Relaxed point defects in SbBiO4 (C2/c)

Each is one defect in a periodic cell, named by the atoms that it adds and removes. Nearby atoms may have rearranged, and its site needn't be the most stable one. Unless it was free, the lattice is the bulk crystal's, which may come from another functional.

One O vacancy (Bi10O39Sb10, charge +2), loosely relaxed in r2SCAN:
59
Lattice="7.4614 2.4584 -5.3029 -6.0274 7.3752 -0.0137 4.5934 7.3752 5.3303" pbc="T T T"
O 3.444 9.64 -4.345
Bi 7.096 3.727 -3.967
O 4.769 2.24 -3.596
O 4.758 7.114 -3.545
O 1.938 7.866 -2.862
O 7.902 5.354 -2.762
Sb 3.721 8.646 -2.664
Sb 3.732 3.669 -2.647
Sb 9.688 6.136 -2.607
O -0.508 6.875 -2.455
O 5.532 4.438 -2.38
O 5.543 9.351 -2.434
O 2.728 5.124 -1.693
O 8.746 7.597 -1.68
O 2.711 10.077 -1.655
Bi 6.036 6.369 -1.624
Bi 0.301 8.563 -1.378
Bi 0.367 3.637 -1.322
Bi 6.488 10.974 -1.291
O -2.013 5.107 -0.968
O 4.041 7.557 -1.002
O 4.028 2.675 -0.935
O 3.997 12.469 -0.925
O 1.206 2.001 -0.18
O 1.22 6.951 -0.223
O 7.279 9.338 -0.163
O 7.275 14.303 -0.151
Sb 2.993 6.142 0.005
Sb -3.021 8.617 -0.016
Sb 9.078 8.581 0.024
Sb 3.214 10.943 0.056
O -1.204 2.925 0.229
O 4.849 5.413 0.167
O -1.222 7.856 0.187
O 4.94 10.201 0.243
O 4.842 15.185 0.212
O 1.941 9.726 0.928
O 1.995 4.711 0.978
O 8.045 12.069 0.989
O 2.01 14.533 0.98
Bi -0.314 6.228 1.266
Bi 5.795 8.562 1.433
Bi -0.59 11.103 1.38
Bi 5.707 13.57 1.37
O 3.32 7.209 1.656
O -2.706 9.681 1.678
O 3.254 12.07 1.658
O 0.52 7.844 2.424
O 0.479 12.729 2.419
O 6.544 10.263 2.508
Sb 2.315 8.608 2.663
Sb 2.272 13.502 2.664
O 4.094 9.404 2.835
O -1.968 11.83 2.88
O 1.272 10.005 3.633
O 1.26 14.951 3.625
Bi -1.048 13.482 4.023
O 2.618 7.566 4.35
Sb 1.589 11.033 5.311

One Bi vacancy (Bi9O40Sb10, charge -3), loosely relaxed in r2SCAN:
59
Lattice="7.4614 2.4584 -5.3029 -6.0274 7.3752 -0.0137 4.5934 7.3752 5.3303" pbc="T T T"
Sb 4.467 6.119 -5.295
O 4.708 7.116 -3.56
O 4.628 2.111 -3.538
O 8.038 5.364 -2.904
O 1.93 7.845 -2.888
Sb 3.733 3.678 -2.66
Sb 3.74 8.612 -2.655
Sb 9.738 6.155 -2.633
O 5.544 9.396 -2.469
O 5.521 4.287 -2.415
O -0.491 6.909 -2.448
O 2.727 5.187 -1.739
O 8.767 7.605 -1.654
O 2.735 9.998 -1.653
Bi 6.44 5.959 -1.614
Bi 0.327 8.691 -1.495
Bi 6.387 11.018 -1.314
Bi 0.313 3.485 -1.051
O -2.065 5.173 -0.961
O 4.021 7.63 -0.954
O 3.97 2.695 -0.926
O 4.069 12.477 -0.946
O 1.194 1.824 -0.213
O 1.226 7.025 -0.246
O 7.244 9.385 -0.183
O 1.223 11.848 -0.212
O 7.233 14.245 -0.163
Sb 3.009 6.192 -0.032
Sb -3.042 8.609 0.011
Sb 9.047 8.595 0.038
Sb 3.01 11.068 0.003
O -1.279 2.902 0.248
O 4.793 5.422 0.202
O -1.19 7.918 0.153
O 4.82 10.296 0.227
O 4.808 15.157 0.257
O 2.009 4.761 0.949
O -3.875 7.03 0.888
O 2.004 9.665 1.001
O 7.991 12.061 0.97
O 1.994 14.523 0.954
Bi -0.347 6.268 1.223
Bi -0.415 11.194 1.31
Bi 5.703 8.67 1.383
Bi 5.688 13.499 1.418
O 3.298 7.21 1.672
O -2.679 9.658 1.693
O 3.3 12.11 1.691
O 0.496 7.837 2.44
O 6.513 10.323 2.478
O 0.469 12.777 2.489
Sb 2.299 8.609 2.675
Sb 2.281 13.531 2.658
O 4.084 9.388 2.883
O -1.963 11.893 2.886
O 1.248 10.014 3.632
O 1.315 14.988 3.596
Bi -1.085 13.516 4.139
O 2.585 7.52 4.322

One Bi vacancy (Bi9O40Sb10, charge -2, atomic moments summing to 0.9 μB), loosely relaxed in r2SCAN:
59
Lattice="7.4614 2.4584 -5.3029 -6.0274 7.3752 -0.0137 4.5934 7.3752 5.3303" pbc="T T T"
Sb 4.452 6.115 -5.291
O 4.627 2.118 -3.555
O 4.712 7.106 -3.554
O 8.007 5.46 -2.944
O 1.94 7.836 -2.88
Sb 3.7 3.654 -2.669
Sb 3.746 8.614 -2.663
O 5.493 4.283 -2.455
O 5.55 9.389 -2.472
O -0.493 6.916 -2.446
O 2.736 5.179 -1.732
O 8.747 7.566 -1.668
O 2.736 10.001 -1.659
Bi 6.328 5.917 -1.585
Bi 0.352 8.677 -1.486
Bi 6.396 11.005 -1.316
Bi 0.282 3.506 -1.062
O -2.057 5.156 -0.96
O 4.063 7.615 -0.966
O 4.042 12.482 -0.974
O 3.968 2.697 -0.926
O 1.24 7.021 -0.244
O 7.235 9.36 -0.201
O 1.22 11.838 -0.245
O 7.234 14.258 -0.156
O 1.214 1.896 -0.129
Sb 3.019 6.193 -0.037
Sb -3.023 8.609 0.015
Sb 9.037 8.579 0.036
Sb 3.013 11.068 0.004
O 4.819 5.419 0.191
O -1.18 7.919 0.164
O 4.817 10.298 0.224
O 4.802 15.151 0.247
O -1.279 2.913 0.262
O -3.891 7.058 0.902
O 2.038 4.765 0.957
O 2 9.67 1
O 7.973 12.05 0.968
O 1.982 14.519 0.957
Bi -0.343 6.264 1.221
Bi -0.368 11.185 1.329
Bi 5.69 8.663 1.373
Bi 5.681 13.504 1.417
O 3.317 7.217 1.66
O -2.68 9.655 1.706
O 3.298 12.121 1.681
O 0.503 7.827 2.437
O 6.49 10.301 2.492
O 0.479 12.782 2.487
Sb 2.341 3.728 2.666
Sb 2.298 8.602 2.672
Sb 2.284 13.538 2.669
O 4.082 9.372 2.906
O -1.923 11.916 2.881
O 1.252 10.008 3.635
O 1.302 14.987 3.617
Bi -1.076 13.529 4.156
O 2.574 7.5 4.314

One Sb vacancy (Bi10O40Sb9, charge -5), loosely relaxed in r2SCAN:
59
Lattice="7.4614 2.4584 -5.3029 -6.0274 7.3752 -0.0137 4.5934 7.3752 5.3303" pbc="T T T"
Sb 4.471 6.105 -5.297
O 3.105 9.435 -4.357
Bi 7.443 3.684 -3.995
O 4.709 2.196 -3.585
O 4.717 7.173 -3.635
O 8.083 5.399 -2.821
O 1.888 7.658 -2.737
Sb 3.623 8.571 -2.712
Sb 3.838 3.723 -2.601
O 5.573 4.635 -2.575
O -0.623 6.894 -2.491
O 5.451 9.355 -2.479
O 2.744 5.119 -1.677
O 8.804 7.631 -1.706
O 2.752 10.097 -1.727
Bi 6.242 11.036 -1.416
Bi 6.452 6.108 -1.343
Bi 0.018 8.609 -1.317
Bi 0.465 3.561 -1.215
O -2.132 5.176 -0.962
O 4.001 7.603 -0.999
O -1.672 10.233 -0.969
O 3.994 12.587 -0.806
O 1.195 11.804 -0.257
O 1.216 1.951 -0.21
O 1.201 6.9 -0.206
O 7.262 9.377 -0.197
O 7.231 14.184 -0.19
Sb 2.989 6.188 -0.015
Sb 9.068 8.615 0.001
Sb 2.988 11.052 0.018
O -1.202 2.935 0.196
O 4.823 5.484 0.208
O -1.216 7.884 0.202
O 4.793 10.291 0.216
O 4.833 15.239 0.262
O 2.033 14.456 0.811
O 2.13 4.658 0.954
O 1.986 9.614 0.962
O 8.053 12.065 1.016
Bi -0.465 6.275 1.206
Bi -0.684 11.01 1.209
Bi 5.812 8.632 1.436
Bi 5.602 13.559 1.362
O 3.295 7.214 1.669
O 3.249 12.038 1.725
O -2.498 9.683 2.037
O 0.481 12.543 2.439
O 0.487 7.823 2.467
O 6.603 10.313 2.498
Sb 2.183 13.476 2.593
Sb 2.297 8.605 2.661
Sb -3.618 11.11 2.716
O 4.105 9.387 2.855
O -1.916 12.043 2.868
O 1.063 14.903 3.27
O 1.298 9.996 3.652
Bi -0.751 13.575 4.1
O 2.608 7.595 4.359

One Sb vacancy (Bi10O40Sb9, charge -4, atomic moments summing to 0.9 μB), loosely relaxed in r2SCAN:
59
Lattice="7.4614 2.4584 -5.3029 -6.0274 7.3752 -0.0137 4.5934 7.3752 5.3303" pbc="T T T"
Sb 4.471 6.106 -5.296
O 3.097 9.437 -4.354
Bi 7.406 3.695 -3.989
O 4.711 2.2 -3.582
O 4.719 7.175 -3.632
O 8.073 5.395 -2.821
O 1.892 7.662 -2.741
Sb 3.632 8.566 -2.698
Sb 3.829 3.727 -2.614
O 5.569 4.632 -2.571
O -0.613 6.897 -2.491
O 5.447 9.375 -2.489
O 2.742 5.118 -1.68
O 8.792 7.632 -1.697
O 2.75 10.093 -1.73
Bi 6.275 11.025 -1.4
Bi 6.451 6.116 -1.338
Bi 0.054 8.599 -1.324
Bi 0.47 3.554 -1.211
O -2.126 5.172 -0.964
O 4.008 7.604 -0.988
O -1.664 10.231 -0.972
O 3.998 12.576 -0.826
O 1.196 11.807 -0.253
O 1.221 1.944 -0.192
O 1.201 6.904 -0.213
O 7.255 9.376 -0.195
O 7.231 14.189 -0.188
Sb 2.99 6.187 -0.015
Sb 9.065 8.619 0.008
Sb 2.99 11.049 0.012
O -1.201 2.932 0.203
O 4.823 5.479 0.206
O -1.222 7.891 0.183
O 4.801 10.291 0.214
O 4.832 15.235 0.259
O 2.029 14.467 0.832
O 2.124 4.663 0.956
O 1.988 9.615 0.961
O 8.046 12.064 1.006
Bi -0.471 6.281 1.202
Bi -0.638 11.031 1.194
Bi 5.78 8.643 1.419
Bi 5.604 13.551 1.357
O 3.295 7.205 1.675
O 3.262 12.036 1.717
O -2.487 9.709 2.003
O 0.475 12.575 2.429
O 0.486 7.826 2.465
O 6.607 10.294 2.507
Sb 2.205 13.465 2.595
Sb 2.297 8.605 2.661
Sb -3.641 11.119 2.714
O 4.107 9.385 2.857
O -1.911 12.009 2.879
O 1.051 14.877 3.303
O 1.298 10.004 3.647
Bi -0.798 13.554 4.113
O 2.606 7.595 4.361

One interstitial O atom (Bi10O41Sb10, charge -2), loosely relaxed in r2SCAN:
61
Lattice="7.4614 2.4584 -5.3029 -6.0274 7.3752 -0.0137 4.5934 7.3752 5.3303" pbc="T T T"
O 3.434 9.674 -4.323
Bi 7.062 3.739 -3.914
O 4.837 2.51 -3.721
O 4.758 7.237 -3.64
O 7.998 5.408 -2.865
O 1.91 7.978 -2.895
Sb 3.74 8.658 -2.658
Sb 3.736 3.824 -2.476
O 5.574 4.571 -2.388
O -0.475 6.939 -2.4
O 5.538 9.424 -2.427
O 2.469 5.418 -1.963
O 2.749 10.091 -1.669
O 8.767 7.541 -1.562
O -1.909 9.536 -1.362
Bi 0.381 3.671 -1.289
Bi 6.476 6.295 -1.335
Bi 0.337 8.585 -1.264
Bi 6.421 11.048 -1.302
O -1.904 5.072 -0.967
O 4.035 7.59 -1.031
O 4.118 12.482 -1.016
O 3.844 4.299 -0.419
O 1.245 2.013 -0.207
O 1.261 6.962 -0.153
O 7.268 9.378 -0.19
O 1.324 12.013 -0.239
O 7.276 14.317 -0.16
Sb -2.988 3.695 0.009
Sb 3.095 6.119 -0.04
Sb -2.997 8.58 -0.026
Sb 3.056 11.12 0.005
Sb 9.107 8.678 0.069
O -1.196 2.911 0.234
O -1.207 7.786 0.244
O 4.839 10.307 0.228
O 4.852 15.247 0.239
O 5.189 6.036 0.53
O 1.996 9.743 0.984
O 8.058 12.142 1.037
O 1.892 4.898 1.106
Bi -0.446 11.343 1.102
O 2.035 14.674 1.096
Bi -0.268 6.192 1.349
Bi 5.697 8.67 1.397
Bi 5.784 13.575 1.455
O 3.319 7.299 1.623
O -2.699 9.684 1.613
O 3.386 12.158 1.679
O 0.518 7.856 2.466
O 6.562 10.36 2.528
Sb 2.311 8.654 2.64
O 0.612 12.602 2.573
Sb 2.317 3.715 2.652
Sb 2.327 13.512 2.697
O -1.927 11.894 2.782
O 4.092 9.463 2.876
O 1.297 9.998 3.692
O 1.187 14.784 3.727
Bi -1.022 13.466 3.987
O 2.647 7.568 4.283

One interstitial O atom (Bi10O41Sb10, charge -1, atomic moments summing to 0.9 μB), loosely relaxed in r2SCAN:
61
Lattice="7.4614 2.4584 -5.3029 -6.0274 7.3752 -0.0137 4.5934 7.3752 5.3303" pbc="T T T"
O 3.444 9.659 -4.356
Bi 7.084 3.76 -3.97
O 4.757 2.328 -3.675
O 4.734 7.204 -3.632
O 7.974 5.38 -2.867
O 1.923 7.89 -2.854
Sb 3.713 3.742 -2.675
Sb 3.729 8.634 -2.664
O 5.522 4.487 -2.502
O 5.523 9.407 -2.457
O -0.465 6.973 -2.436
O 2.557 5.189 -1.806
O 2.733 10.052 -1.691
O 8.731 7.555 -1.648
Bi 0.358 3.652 -1.356
Bi 6.347 6.147 -1.294
Bi 0.328 8.65 -1.321
Bi 6.421 11.031 -1.321
O 4.022 2.596 -1.073
O 4.019 7.571 -0.989
O 4.066 12.511 -1
O -1.854 5.156 -0.893
O 1.26 11.848 -0.284
O 1.212 2.013 -0.228
O 4.468 4.996 -0.2
O 1.158 6.981 -0.22
O 7.254 9.358 -0.219
Sb 2.927 6.175 -0.059
O 7.245 14.321 -0.135
Sb -2.996 3.723 -0.033
Sb -3.02 8.636 -0.024
Sb 9.065 8.613 0.015
Sb 3.045 11.099 -0.012
O -1.214 2.918 0.189
O -1.226 7.869 0.19
O 4.821 10.309 0.183
O 4.842 15.228 0.214
O 5.707 6.19 0.939
O 1.906 4.775 0.96
O 2 9.691 0.97
O 8.022 12.13 0.959
O 2.07 14.579 1.033
Bi -0.397 6.197 1.296
Bi 5.666 8.649 1.34
Bi -0.303 11.316 1.319
Bi 5.713 13.582 1.383
O 3.271 7.21 1.613
O -2.71 9.696 1.635
O 3.352 12.126 1.694
O 0.492 7.839 2.433
O 6.528 10.328 2.45
Sb 2.289 3.716 2.633
Sb 2.287 8.612 2.632
Sb 2.357 13.543 2.716
O -1.957 11.929 2.814
O 0.72 12.504 2.834
O 4.073 9.387 2.863
O 1.274 14.943 3.638
O 1.285 9.991 3.668
Bi -1.045 13.488 4.005
O 2.616 7.543 4.293

One interstitial Bi atom (Bi11O40Sb10, charge +5), loosely relaxed in r2SCAN:
61
Lattice="7.4614 2.4584 -5.3029 -6.0274 7.3752 -0.0137 4.5934 7.3752 5.3303" pbc="T T T"
Sb 4.448 6.141 -5.283
O 3.399 9.592 -4.326
Bi 6.921 3.424 -3.906
O 4.774 2.295 -3.631
O 4.838 7.224 -3.601
O 8.037 5.445 -3.081
O 1.978 7.734 -2.745
Sb 3.742 3.654 -2.568
Sb 3.73 8.608 -2.647
O -0.486 6.795 -2.471
Sb 3.851 13.444 -2.485
O 5.555 4.383 -2.402
O 5.456 9.496 -2.321
O 2.648 10.023 -1.759
O 2.668 4.993 -1.563
O 8.785 7.495 -1.614
Bi 6.369 6.072 -1.373
Bi 0.332 8.396 -1.211
Bi 6.45 11.121 -1.178
O -1.905 4.981 -1.01
O 4.053 7.65 -0.915
O -1.968 9.959 -0.922
O 9.994 10.065 -0.906
O 4.038 12.394 -0.858
O 1.189 11.827 -0.273
O 1.203 1.91 -0.206
O 7.204 9.293 -0.244
O 1.172 6.721 -0.11
Sb 2.901 10.958 -0.081
O 7.314 14.427 -0.149
Sb 3.064 6.206 0.012
Sb 9.038 8.6 0.023
Sb -3.02 8.573 0.074
Bi 0.569 3.829 0.156
O 4.863 5.465 0.228
O -1.271 7.69 0.22
O 4.865 15.349 0.244
O -1.311 2.749 0.339
O 4.745 10.352 0.527
O 1.948 9.548 0.943
O 2.304 4.648 1.097
O 7.962 12.159 1.087
O 1.971 14.61 1.053
Bi 5.844 8.371 1.248
Bi 5.786 13.745 1.233
Bi -0.38 11.118 1.317
Bi -0.504 6.309 1.599
O 3.036 12.018 1.654
O 3.262 7.126 1.768
O -2.661 9.582 1.764
O 6.637 10.102 2.379
O 0.478 12.795 2.45
O 0.406 7.959 2.521
Bi 4.762 11.178 2.594
Sb 2.262 8.596 2.686
Sb 2.253 13.546 2.752
O 4.079 9.274 2.951
O -1.837 11.744 3.011
O 1.238 10.023 3.679
O 1.243 14.94 3.692
Bi -1.056 13.568 3.909

One interstitial Bi atom (Bi11O40Sb10, charge +3), loosely relaxed in r2SCAN:
61
Lattice="7.4614 2.4584 -5.3029 -6.0274 7.3752 -0.0137 4.5934 7.3752 5.3303" pbc="T T T"
Sb 4.462 6.145 -5.283
O 3.439 9.597 -4.317
Bi 6.903 3.436 -3.925
O 4.786 2.337 -3.658
O 4.833 7.205 -3.581
O 8.046 5.464 -3.067
O 1.982 7.759 -2.766
Sb 3.725 3.67 -2.588
Sb 3.743 8.611 -2.648
O -0.498 6.848 -2.489
Sb 3.865 13.477 -2.509
O 5.538 4.401 -2.405
O 5.465 9.507 -2.314
O 2.67 10.023 -1.744
O 2.686 5.032 -1.579
O 8.812 7.518 -1.613
Bi 6.366 6.087 -1.394
Bi 0.345 8.416 -1.237
Bi 6.463 11.145 -1.191
O -1.904 4.999 -1.015
O 4.059 7.65 -0.922
O -1.976 9.976 -0.938
O 4.023 12.419 -0.89
O 7.217 9.324 -0.264
O 1.171 11.816 -0.319
O 1.202 1.893 -0.198
O 7.357 14.48 -0.156
O 1.202 6.794 -0.098
Sb 2.904 10.993 -0.085
Sb 3.067 6.212 0.022
Sb 9.047 8.627 0.012
Bi 0.558 3.838 0.144
Sb -3.02 8.588 0.064
O 4.874 5.475 0.216
O -1.253 7.739 0.22
O -1.339 2.712 0.342
O 4.879 15.416 0.256
O 4.753 10.379 0.495
O 1.946 9.59 0.945
O 2.351 4.666 1.104
O 7.999 7.275 1.062
O 7.95 12.165 1.063
Bi 5.835 8.419 1.246
Bi 5.794 13.767 1.186
Bi -0.368 11.136 1.307
Bi -0.482 6.334 1.588
O 3.013 12.066 1.605
O 3.294 7.163 1.748
O -2.648 9.601 1.753
O 6.664 10.078 2.372
O 0.479 12.819 2.42
O 0.426 7.986 2.517
Bi 4.781 11.242 2.592
Sb 2.284 8.627 2.676
Sb 2.266 13.552 2.733
O 4.081 9.317 2.932
O -1.808 11.739 3.046
O 1.231 10.043 3.673
O 1.248 14.917 3.705
Bi -1.036 13.595 3.901
O 2.553 7.606 4.358

One interstitial Bi atom (Bi11O40Sb10, charge +4, atomic moments summing to 0.9 μB), loosely relaxed in r2SCAN:
61
Lattice="7.4614 2.4584 -5.3029 -6.0274 7.3752 -0.0137 4.5934 7.3752 5.3303" pbc="T T T"
Sb 4.453 6.135 -5.28
O 3.412 9.588 -4.319
Bi 6.916 3.424 -3.909
O 4.777 2.302 -3.637
O 4.829 7.207 -3.587
O 8.038 5.442 -3.07
O 1.974 7.741 -2.751
Sb 3.733 3.653 -2.575
Sb 3.731 8.602 -2.645
O -0.496 6.812 -2.476
Sb 3.854 13.449 -2.491
O 5.546 4.383 -2.4
O 5.453 9.496 -2.312
O 2.654 10.019 -1.751
O 2.673 5.003 -1.568
O 8.794 7.494 -1.608
Bi 6.366 6.07 -1.375
Bi 0.331 8.396 -1.218
Bi 6.454 11.12 -1.175
O -1.909 4.985 -1.006
O 4.049 7.644 -0.914
O -1.975 9.96 -0.926
O 4.028 12.394 -0.868
O 1.178 11.814 -0.288
O 1.199 1.896 -0.201
O 7.206 9.293 -0.249
O 1.181 6.746 -0.1
Sb 2.899 10.964 -0.078
O 7.329 14.438 -0.148
Sb 3.06 6.201 0.019
Sb 9.04 8.601 0.024
Sb -3.025 8.573 0.071
Bi 0.565 3.828 0.154
O 4.863 5.462 0.226
O -1.27 7.702 0.223
O -1.324 2.724 0.343
O 4.867 15.361 0.252
O 4.744 10.353 0.518
O 1.946 9.555 0.946
O 2.323 4.647 1.105
O 7.995 7.241 1.068
O 7.96 12.149 1.077
Bi 5.788 13.741 1.222
Bi 5.838 8.379 1.255
Bi -0.379 11.118 1.32
Bi -0.501 6.312 1.601
O 3.019 12.028 1.638
O 3.271 7.13 1.764
O -2.658 9.583 1.761
O 6.646 10.085 2.375
O 0.474 12.798 2.442
O 0.409 7.965 2.523
Bi 4.761 11.192 2.6
Sb 2.267 8.598 2.685
Sb 2.256 13.54 2.749
O 4.078 9.276 2.944
O -1.827 11.733 3.029
O 1.236 10.025 3.678
O 1.242 14.925 3.699
Bi -1.053 13.569 3.914
O 2.537 7.595 4.383

One interstitial Bi atom (Bi11O40Sb10, charge +2, atomic moments summing to 0.9 μB), loosely relaxed in r2SCAN:
61
Lattice="7.4614 2.4584 -5.3029 -6.0274 7.3752 -0.0137 4.5934 7.3752 5.3303" pbc="T T T"
Sb 4.46 6.149 -5.285
O 3.427 9.606 -4.295
Bi 7.032 3.469 -3.859
O 4.804 2.334 -3.662
O 4.827 7.197 -3.569
O 8.033 5.378 -2.944
O 1.972 7.759 -2.769
Sb 3.753 3.656 -2.607
Sb 3.732 8.6 -2.633
O -0.493 6.834 -2.492
Sb 3.842 13.468 -2.525
O 5.549 4.405 -2.392
O 5.433 9.521 -2.299
O 2.66 10.026 -1.733
O 2.718 5.04 -1.621
O 8.813 7.538 -1.637
Bi 6.403 6.07 -1.365
Bi 0.335 8.398 -1.223
Bi 6.423 11.145 -1.176
O -1.914 5.039 -0.976
O 4.038 7.63 -0.91
O -1.971 9.971 -0.937
O 4.015 12.447 -0.863
O 7.215 9.328 -0.281
O 1.176 11.804 -0.275
O 7.375 14.511 -0.185
O 1.183 1.925 -0.11
O 1.192 6.753 -0.107
Sb 2.923 10.99 -0.058
Sb 3.06 6.166 0.023
Sb 9.041 8.649 0.007
Bi 0.414 3.912 0.107
Sb -3.032 8.597 0.068
O 4.87 5.448 0.228
O -1.264 7.733 0.234
O 4.878 15.463 0.227
O -1.368 2.654 0.317
O 4.767 10.315 0.379
O 1.951 9.56 0.915
O 8.029 7.255 1.043
O 7.942 12.159 1.043
O 2.343 4.603 1.058
Bi 5.784 13.794 1.129
Bi 5.733 8.443 1.208
Bi -0.362 11.125 1.337
Bi -0.466 6.355 1.646
O 3.278 7.145 1.739
O 3.009 12.003 1.667
O -2.64 9.582 1.78
O 6.698 10.029 2.379
O 0.471 12.832 2.411
O 0.425 8.05 2.512
Bi 4.925 11.315 2.626
Sb 2.301 8.657 2.669
Sb 2.267 13.543 2.724
O 4.125 9.335 2.817
O -1.831 11.753 3.041
O 1.263 10.096 3.641
O 1.245 14.907 3.72
Bi -1.053 13.623 3.876
O 2.544 7.617 4.322

One interstitial Sb atom (Bi10O40Sb11, charge +5), loosely relaxed in r2SCAN:
61
Lattice="7.4614 2.4584 -5.3029 -6.0274 7.3752 -0.0137 4.5934 7.3752 5.3303" pbc="T T T"
O 3.261 9.584 -4.351
Bi 7.06 3.866 -4.089
O 4.813 2.196 -3.633
O 4.791 7.242 -3.626
Sb 3.757 3.661 -2.919
O 2.014 7.643 -2.759
O 7.98 5.344 -2.749
Sb 3.726 8.59 -2.647
O 5.502 4.466 -2.542
O -0.494 6.856 -2.538
O 5.435 9.541 -2.539
Sb 3.696 13.528 -2.38
Bi -0.027 3.889 -1.676
O 8.66 7.614 -1.651
O 2.66 9.938 -1.668
O 2.694 4.95 -1.495
Bi 0.368 8.527 -1.448
Bi 6.423 5.95 -1.214
Bi 6.353 10.989 -1.195
O 4.048 2.543 -1.135
O -2.01 5.215 -1.018
O 4.19 7.599 -0.939
O 10.031 10.094 -0.855
O 4.005 12.399 -0.844
O 1.542 2.284 -0.264
O 1.192 6.951 -0.162
O 7.258 14.392 -0.205
Sb -3.03 8.245 -0.055
O 7.244 9.376 -0.117
O 1.176 11.663 -0.121
Sb 2.996 3.673 0.001
Sb -3.014 3.816 -0.022
Sb 9.034 8.599 0.02
Sb 3 10.913 0.027
O -1.185 3.076 0.119
Sb 3.022 6.475 0.07
O 4.798 15.199 0.149
O -1.199 7.779 0.175
O 4.786 10.181 0.239
O 4.469 5.049 0.29
O 8.036 12.164 0.874
O 2.01 14.483 0.887
O 1.992 9.515 1.016
O 1.964 4.81 1.154
Bi 5.69 13.579 1.22
Bi 5.742 8.634 1.432
Bi -0.371 6.2 1.456
O -2.706 9.789 1.5
Bi -0.011 10.868 1.662
O 3.348 7.167 1.831
O 3.246 11.932 1.773
O 6.52 10.408 2.373
O 0.474 12.781 2.385
O 0.483 7.867 2.548
Sb 2.286 13.519 2.567
Sb 2.29 8.597 2.764
O 4.099 9.34 2.942
O -1.937 11.701 2.973
O 1.231 14.935 3.513
O 1.328 10.177 3.563
Bi -1.162 13.483 3.903

One interstitial Sb atom (Bi10O40Sb11, charge +3), loosely relaxed in r2SCAN:
61
Lattice="7.4614 2.4584 -5.3029 -6.0274 7.3752 -0.0137 4.5934 7.3752 5.3303" pbc="T T T"
Sb 4.462 6.14 -5.284
O 3.433 9.591 -4.316
Bi 6.757 3.302 -4
O 4.743 2.291 -3.648
O 4.819 7.182 -3.58
O 8.06 5.444 -3.081
O 1.969 7.773 -2.781
Sb 3.697 3.662 -2.578
Sb 3.742 8.602 -2.637
O -0.506 6.85 -2.476
Sb 3.876 13.462 -2.499
O 5.54 4.343 -2.419
O 5.476 9.468 -2.325
O 2.687 10.003 -1.707
O 2.693 5.069 -1.621
O 8.811 7.516 -1.645
Bi 6.329 6.037 -1.365
Bi 0.356 8.425 -1.232
Bi 6.446 11.096 -1.188
O -1.935 5.01 -1.013
O 4.058 7.61 -0.914
O -1.991 9.973 -0.931
O 10.01 10.066 -0.886
O 4.014 12.429 -0.87
O 1.18 11.788 -0.291
O 1.215 1.938 -0.193
O 7.205 9.302 -0.242
O 7.338 14.441 -0.159
O 1.206 6.817 -0.09
Sb 3.043 6.174 0.021
Sb 9.016 8.575 0.004
Sb 2.93 10.977 -0.046
Sb -3.018 8.575 0.072
O 4.843 5.407 0.211
O -1.244 7.746 0.222
Sb 0.544 3.678 0.32
O 4.859 15.387 0.266
O -1.302 2.713 0.353
O 4.769 10.38 0.497
O 7.986 7.228 1.043
O 1.952 9.571 0.968
O 7.98 12.133 1.049
O 2.28 4.593 1.06
Bi 5.781 13.733 1.207
Bi 5.739 8.479 1.259
Bi -0.347 11.094 1.325
Bi -0.468 6.29 1.535
O 3.037 12.051 1.642
O 3.281 7.11 1.768
O -2.645 9.583 1.766
O 6.624 10.108 2.398
O 0.473 12.799 2.425
O 0.446 7.924 2.541
Sb 2.282 8.597 2.688
Sb 2.257 13.553 2.723
Bi 4.765 11.286 2.807
O 4.082 9.298 2.925
O -1.814 11.746 3.017
O 1.254 10.028 3.677
O 1.235 14.916 3.709
Bi -1.011 13.567 3.906

One interstitial Sb atom (Bi10O40Sb11, charge +4, atomic moments summing to 0.8 μB), loosely relaxed in r2SCAN:
61
Lattice="7.4614 2.4584 -5.3029 -6.0274 7.3752 -0.0137 4.5934 7.3752 5.3303" pbc="T T T"
Sb 4.452 6.16 -5.298
O 3.411 9.618 -4.329
Bi 6.744 3.283 -4.009
O 4.741 2.279 -3.642
O 4.824 7.211 -3.603
O 8.063 5.421 -3.057
O 1.967 7.789 -2.785
Sb 3.702 3.669 -2.579
Sb 3.738 8.618 -2.65
O -0.499 6.85 -2.469
Sb 3.878 13.451 -2.474
O 5.55 4.347 -2.437
O 5.482 9.471 -2.341
O 8.805 7.516 -1.659
O 2.693 10.019 -1.713
O 2.682 5.069 -1.628
Bi 6.326 6.032 -1.343
Bi 0.36 8.429 -1.225
Bi 6.46 11.09 -1.176
O -1.922 5.021 -1.008
O 4.061 7.622 -0.924
O -1.987 9.98 -0.934
O 10.006 10.072 -0.87
O 4.031 12.429 -0.845
O 1.193 11.798 -0.263
O 1.221 1.988 -0.227
O 7.205 9.292 -0.238
O 7.315 14.428 -0.163
O 1.188 6.789 -0.103
Sb 3.042 6.188 -0.002
Sb 9.016 8.563 0.002
Sb 2.938 10.969 -0.04
Sb -3.014 8.587 0.064
O 4.828 5.396 0.209
O -1.248 7.747 0.222
O -1.265 2.768 0.333
O 4.857 15.368 0.259
Sb 0.552 3.665 0.389
O 4.772 10.384 0.531
O 2.23 4.587 1.039
O 1.957 9.559 0.966
O 8.011 12.134 1.039
O 1.966 14.583 1.022
Bi 5.776 13.727 1.232
Bi 5.744 8.471 1.258
Bi -0.341 11.089 1.332
Bi -0.488 6.293 1.525
O 3.073 12.038 1.671
O 3.263 7.086 1.763
O -2.656 9.593 1.761
O 6.612 10.138 2.381
O 0.486 12.791 2.437
O 0.44 7.905 2.541
Sb 2.278 8.577 2.683
Sb 2.261 13.567 2.73
Bi 4.741 11.238 2.835
O 4.086 9.26 2.924
O -1.827 11.765 2.985
O 1.268 10.023 3.672
O 1.233 14.938 3.699
Bi -1.017 13.564 3.904
